Relaxed surfaces of Sb4O5Cl2 (P21/c)

Miller indices refer to the conventional cell with roughly a = 6.2 Å, b = 5.1 Å, c = 13.6 Å, beta = 97.2°. A slab's termination, or an adsorbate's site, needn't be the most stable one. Unless it was free, the lattice is the bulk crystal's, which may come from another functional.

A (100) slab (8 Cl, 20 O and 16 Sb atoms), relaxed in r2SCAN+rVV10 with the first 12 atoms held:
44
Lattice="5.1348 0 0 0 13.4202 0 0 0 26.4851" pbc="T T F"
Sb 1.145 6.165 11.312
Sb 1.422 12.875 11.312
Sb 3.154 2.874 11.435
Sb 4.548 9.584 11.435
Cl 1.064 1.995 13.168
Cl 1.503 8.705 13.168
Cl 3.632 5.64 13.317
Cl 4.071 12.35 13.317
Sb 0.587 4.761 15.05
Sb 1.98 11.471 15.05
Sb 3.712 1.47 15.173
Sb 3.99 8.18 15.173
Cl 3.648 4.757 7.334
Cl 4.055 11.467 7.334
Sb 0.502 3.828 8.86
Sb 2.066 10.538 8.86
Sb 3.705 0.461 9.01
Sb 3.997 7.171 9.01
O 4.293 2.696 9.736
O 3.409 9.406 9.736
O 5.004 5.488 9.828
O 2.699 12.198 9.828
O 0.212 0.029 9.893
O 2.356 6.739 9.893
O 1.726 3.949 10.593
O 0.842 10.659 10.593
O 2.639 1.072 10.687
O 5.063 7.782 10.687
O 0.072 6.562 15.798
O 2.495 13.272 15.798
O 4.293 3.686 15.892
O 3.409 10.396 15.892
O 4.923 0.896 16.592
O 2.779 7.606 16.592
O 2.436 2.146 16.657
O 1.726 4.939 16.749
O 0.131 8.856 16.657
O 0.842 11.649 16.749
Sb 1.43 0.463 17.476
Sb 1.137 7.174 17.476
Sb 3.069 3.807 17.625
Sb 4.633 10.517 17.625
Cl 1.08 2.878 19.151
Cl 1.487 9.588 19.151
